Relaxed surfaces of CuSiAgZnS4 (I-4)

Miller indices refer to the conventional cell with roughly a = 5.4 Å, c = 10.9 Å. A slab's termination, or an adsorbate's site, needn't be the most stable one. Unless it was free, the lattice is the bulk crystal's, which may come from another functional.

A (110) slab with CO added as an adsorbate (6 Ag, 1 C, 6 Cu, 1 O, 24 S, 6 Si and 6 Zn atoms), relaxed in r2SCAN with the first 26 atoms held:
50
Lattice="7.6055 0 0 0 10.6935 0 0 0 25.8082" pbc="T T F"
S 0.301 4.274 5.97
S 4.449 9.623 5.997
Ag 2.916 7.92 6.488
Zn 1.486 2.713 6.779
S 5.876 6.497 7.374
S 2.02 0.805 7.597
S 5.642 1.409 7.841
Si 7.579 5.334 7.786
Si 4.094 10.606 7.762
S 1.818 6.524 8.036
Cu 4.011 5.707 8.301
Cu 7.536 0.333 8.398
Ag 1.797 2.484 9.523
Ag 5.63 7.788 9.462
S 7.542 4.176 9.63
S 3.812 9.546 9.649
Zn 5.743 2.674 9.772
Zn 1.99 8.072 9.788
S 3.857 4.073 9.881
S 0.053 9.387 9.943
S 5.853 1.204 11.61
Si 3.799 5.306 11.639
Cu 7.586 5.388 11.646
S 2.031 6.544 11.598
Cu 3.823 0.041 11.662
Si 0.004 10.652 11.67
S 1.786 1.172 11.705
S 5.555 6.55 11.715
S 3.752 4.026 13.375
Zn 1.83 2.658 13.52
S 7.487 9.479 13.462
S 0.038 4.149 13.587
Zn 5.665 7.943 13.608
Ag 1.964 8.105 13.568
S 3.957 9.556 13.697
Ag 5.787 2.455 13.847
Cu 7.379 0.421 15.034
S 1.963 1.203 15.36
Cu 4.005 5.107 15.43
S 1.83 6.33 15.354
Si 3.829 0.036 15.525
Si 7.514 5.214 15.479
S 5.827 6.563 15.481
S 5.515 1.222 15.969
Zn 2.311 8.113 16.438
Ag 2.238 3.326 16.64
S 7.554 4.092 17.179
C 4.034 4.473 17.216
S 3.537 9.603 17.315
O 4.383 4.545 18.301

A (110) slab with CO added as an adsorbate (6 Ag, 1 C, 6 Cu, 1 O, 24 S, 6 Si and 6 Zn atoms), relaxed in r2SCAN with the first 26 atoms held:
50
Lattice="7.6055 0 0 0 10.6935 0 0 0 25.8082" pbc="T T F"
S 0.301 4.274 5.97
S 4.449 9.623 5.997
Ag 2.916 7.92 6.488
Zn 1.486 2.713 6.779
S 5.876 6.497 7.374
S 2.02 0.805 7.597
S 5.642 1.409 7.841
Si 7.579 5.334 7.786
Si 4.094 10.606 7.762
S 1.818 6.524 8.036
Cu 4.011 5.707 8.301
Cu 7.536 0.333 8.398
Ag 1.797 2.484 9.523
Ag 5.63 7.788 9.462
S 7.542 4.176 9.63
S 3.812 9.546 9.649
Zn 5.743 2.674 9.772
Zn 1.99 8.072 9.788
S 3.857 4.073 9.881
S 0.053 9.387 9.943
S 5.853 1.204 11.61
Si 3.799 5.306 11.639
Cu 7.586 5.388 11.646
S 2.031 6.544 11.598
Cu 3.823 0.041 11.662
Si 0.004 10.652 11.67
S 1.77 1.197 11.719
S 5.56 6.538 11.688
S 3.715 4.089 13.408
S 7.548 9.379 13.399
Zn 1.807 2.712 13.534
Zn 5.647 7.977 13.538
S 3.889 9.511 13.619
S 0.008 4.2 13.657
Ag 5.724 2.513 13.812
Ag 2.033 7.828 13.752
Cu 3.768 5.749 14.955
S 2.058 1.125 15.286
Cu 7.578 10.547 15.428
Si 7.358 5.291 15.533
S 5.751 6.732 15.469
Si 3.915 10.614 15.496
S 5.651 1.08 15.816
S 1.721 6.327 15.781
Zn 1.805 8.464 16.398
Ag 1.064 2.654 16.783
C 7.553 9.566 17.027
S 3.602 9.439 17.199
S 7.029 4.249 17.277
O 7.112 9.415 18.07

A (110) slab with CO added as an adsorbate (6 Ag, 1 C, 6 Cu, 1 O, 24 S, 6 Si and 6 Zn atoms), relaxed in r2SCAN with the first 26 atoms held:
50
Lattice="7.6055 0 0 0 10.6935 0 0 0 25.8082" pbc="T T F"
S 0.301 4.274 5.97
S 4.449 9.623 5.997
Ag 2.916 7.92 6.488
Zn 1.486 2.713 6.779
S 5.876 6.497 7.374
S 2.02 0.805 7.597
S 5.642 1.409 7.841
Si 7.579 5.334 7.786
Si 4.094 10.606 7.762
S 1.818 6.524 8.036
Cu 4.011 5.707 8.301
Cu 7.536 0.333 8.398
Ag 1.797 2.484 9.523
Ag 5.63 7.788 9.462
S 7.542 4.176 9.63
S 3.812 9.546 9.649
Zn 5.743 2.674 9.772
Zn 1.99 8.072 9.788
S 3.857 4.073 9.881
S 0.053 9.387 9.943
S 5.853 1.204 11.61
Si 3.799 5.306 11.639
Cu 7.586 5.388 11.646
S 2.031 6.544 11.598
Cu 3.823 0.041 11.662
Si 0.004 10.652 11.67
S 1.778 1.183 11.713
S 5.549 6.563 11.72
S 3.748 4.018 13.348
Zn 1.808 2.688 13.528
S 7.526 9.446 13.455
S 0.017 4.172 13.586
Zn 5.657 7.998 13.605
Ag 1.975 7.878 13.746
S 3.863 9.539 13.701
Ag 5.777 2.452 13.842
Cu 3.94 5.618 14.917
Cu 7.36 0.406 15.007
S 1.906 1.277 15.372
Si 3.754 0.059 15.513
Si 7.424 5.174 15.493
S 5.841 6.651 15.511
S 1.848 6.163 15.655
S 5.477 1.192 15.938
Zn 2.282 8.105 16.465
Ag 1.945 3.056 17.194
S 7.274 4 17.151
S 3.433 9.664 17.326
C 3.547 3.175 18.479
O 4.376 3.181 19.243

A (110) slab (6 Ag, 6 Cu, 24 S, 6 Si and 6 Zn atoms), relaxed in r2SCAN with the first 26 atoms held:
48
Lattice="7.6055 0 0 0 10.6935 0 0 0 25.8082" pbc="T T F"
S 0.301 4.274 5.97
S 4.449 9.623 5.997
Ag 2.916 7.92 6.488
Zn 1.486 2.713 6.779
S 5.876 6.497 7.374
S 2.02 0.805 7.597
S 5.642 1.409 7.841
Si 7.579 5.334 7.786
Si 4.094 10.606 7.762
S 1.818 6.524 8.036
Cu 4.011 5.707 8.301
Cu 7.536 0.333 8.398
Ag 1.797 2.484 9.523
Ag 5.63 7.788 9.462
S 7.542 4.176 9.63
S 3.812 9.546 9.649
Zn 5.743 2.674 9.772
Zn 1.99 8.072 9.788
S 3.857 4.073 9.881
S 0.053 9.387 9.943
S 5.853 1.204 11.61
Si 3.799 5.306 11.639
Cu 7.586 5.388 11.646
S 2.031 6.544 11.598
Cu 3.823 0.041 11.662
Si 0.004 10.652 11.67
S 1.771 1.198 11.711
S 5.555 6.551 11.697
S 3.75 4.041 13.366
S 7.552 9.42 13.428
Zn 1.813 2.727 13.521
Zn 5.665 8.023 13.534
S 7.593 4.197 13.658
S 3.866 9.523 13.678
Ag 5.777 2.439 13.845
Ag 2.006 7.83 13.787
Cu 3.873 5.682 14.91
Cu 7.397 0.36 15.01
S 1.985 1.178 15.272
Si 7.314 5.259 15.544
S 5.768 6.757 15.464
Si 3.83 10.682 15.522
S 1.783 6.149 15.712
S 5.534 1.15 15.936
Zn 2.315 8.059 16.529
Ag 0.899 2.586 16.819
S 6.957 4.278 17.309
S 3.497 9.623 17.338

A (110) slab (6 Ag, 6 Cu, 24 S, 6 Si and 6 Zn atoms), relaxed in HSE06+D4 with the first 26 atoms held:
48
Lattice="7.6055 0 0 0 10.6935 0 0 0 25.8082" pbc="T T F"
S 0.301 4.274 5.97
S 4.449 9.623 5.997
Ag 2.916 7.92 6.488
Zn 1.486 2.713 6.779
S 5.876 6.497 7.374
S 2.02 0.805 7.597
S 5.642 1.409 7.841
Si 7.579 5.334 7.786
Si 4.094 10.606 7.762
S 1.818 6.524 8.036
Cu 4.011 5.707 8.301
Cu 7.536 0.333 8.398
Ag 1.797 2.484 9.523
Ag 5.63 7.788 9.462
S 7.542 4.176 9.63
S 3.812 9.546 9.649
Zn 5.743 2.674 9.772
Zn 1.99 8.072 9.788
S 3.857 4.073 9.881
S 0.053 9.387 9.943
S 5.853 1.204 11.61
Si 3.799 5.306 11.639
Cu 7.586 5.388 11.646
S 2.031 6.544 11.598
Cu 3.823 0.041 11.662
Si 0.004 10.652 11.67
S 1.751 1.197 11.694
S 5.534 6.551 11.686
S 3.742 4.029 13.336
S 7.538 9.422 13.405
Zn 1.803 2.725 13.492
Zn 5.657 8.018 13.515
S 7.594 4.195 13.651
Ag 1.979 7.906 13.69
S 3.874 9.528 13.678
Ag 5.76 2.474 13.795
Cu 3.951 5.627 14.916
Cu 7.362 0.337 15.001
S 1.983 1.169 15.236
Si 3.828 0.014 15.487
Si 7.366 5.28 15.511
S 5.82 6.766 15.451
S 1.794 6.206 15.585
S 5.5 1.205 15.895
Zn 2.306 8.069 16.529
Ag 1.057 2.652 16.818
S 7.052 4.299 17.275
S 3.523 9.638 17.297

A (110) slab with CO added as an adsorbate (6 Ag, 1 C, 6 Cu, 1 O, 24 S, 6 Si and 6 Zn atoms), relaxed in HSE06+D4 with the first 26 atoms held:
50
Lattice="7.6055 0 0 0 10.6935 0 0 0 25.8082" pbc="T T F"
S 0.301 4.274 5.97
S 4.449 9.623 5.997
Ag 2.916 7.92 6.488
Zn 1.486 2.713 6.779
S 5.876 6.497 7.374
S 2.02 0.805 7.597
S 5.642 1.409 7.841
Si 7.579 5.334 7.786
Si 4.094 10.606 7.762
S 1.818 6.524 8.036
Cu 4.011 5.707 8.301
Cu 7.536 0.333 8.398
Ag 1.797 2.484 9.523
Ag 5.63 7.788 9.462
S 7.542 4.176 9.63
S 3.812 9.546 9.649
Zn 5.743 2.674 9.772
Zn 1.99 8.072 9.788
S 3.857 4.073 9.881
S 0.053 9.387 9.943
S 5.853 1.204 11.61
Si 3.799 5.306 11.639
Cu 7.586 5.388 11.646
S 2.031 6.544 11.598
Cu 3.823 0.041 11.662
Si 0.004 10.652 11.67
S 1.751 1.195 11.699
S 5.537 6.543 11.678
S 3.719 4.065 13.365
S 7.546 9.396 13.388
Zn 1.801 2.713 13.499
Zn 5.659 7.999 13.509
S 0.009 4.206 13.648
S 3.887 9.516 13.647
Ag 2.003 7.884 13.681
Ag 5.74 2.536 13.756
Cu 3.865 5.692 14.936
S 2.047 1.137 15.241
S 5.804 6.759 15.446
Cu 7.565 10.534 15.419
Si 7.38 5.306 15.497
Si 3.912 10.689 15.466
S 1.754 6.306 15.666
S 5.632 1.141 15.774
Zn 2.043 8.344 16.401
Ag 1.146 2.695 16.77
C 7.454 9.556 17.028
S 7.083 4.278 17.244
S 3.616 9.578 17.23
O 7.065 9.303 18.056

A (110) slab with CO added as an adsorbate (6 Ag, 1 C, 6 Cu, 1 O, 24 S, 6 Si and 6 Zn atoms), relaxed in HSE06+D4 with the first 26 atoms held:
50
Lattice="7.6055 0 0 0 10.6935 0 0 0 25.8082" pbc="T T F"
S 0.301 4.274 5.97
S 4.449 9.623 5.997
Ag 2.916 7.92 6.488
Zn 1.486 2.713 6.779
S 5.876 6.497 7.374
S 2.02 0.805 7.597
S 5.642 1.409 7.841
Si 7.579 5.334 7.786
Si 4.094 10.606 7.762
S 1.818 6.524 8.036
Cu 4.011 5.707 8.301
Cu 7.536 0.333 8.398
Ag 1.797 2.484 9.523
Ag 5.63 7.788 9.462
S 7.542 4.176 9.63
S 3.812 9.546 9.649
Zn 5.743 2.674 9.772
Zn 1.99 8.072 9.788
S 3.857 4.073 9.881
S 0.053 9.387 9.943
S 5.853 1.204 11.61
Si 3.799 5.306 11.639
Cu 7.586 5.388 11.646
S 2.031 6.544 11.598
Cu 3.823 0.041 11.662
Si 0.004 10.652 11.67
S 1.765 1.172 11.684
S 5.534 6.552 11.699
S 3.74 4.023 13.345
S 7.492 9.478 13.443
Zn 1.82 2.669 13.475
Ag 1.969 8.126 13.505
S 0.028 4.151 13.583
Zn 5.67 7.95 13.579
S 3.959 9.553 13.69
Ag 5.764 2.487 13.793
Cu 7.372 0.424 15.033
S 1.983 1.202 15.306
S 1.829 6.341 15.297
Cu 4.018 5.12 15.369
Si 7.524 5.242 15.445
Si 3.832 0.049 15.486
S 5.846 6.583 15.45
S 5.485 1.267 15.92
Zn 2.309 8.102 16.435
Ag 2.197 3.303 16.588
S 7.552 4.13 17.147
C 4.065 4.472 17.186
S 3.551 9.617 17.272
O 4.387 4.52 18.267
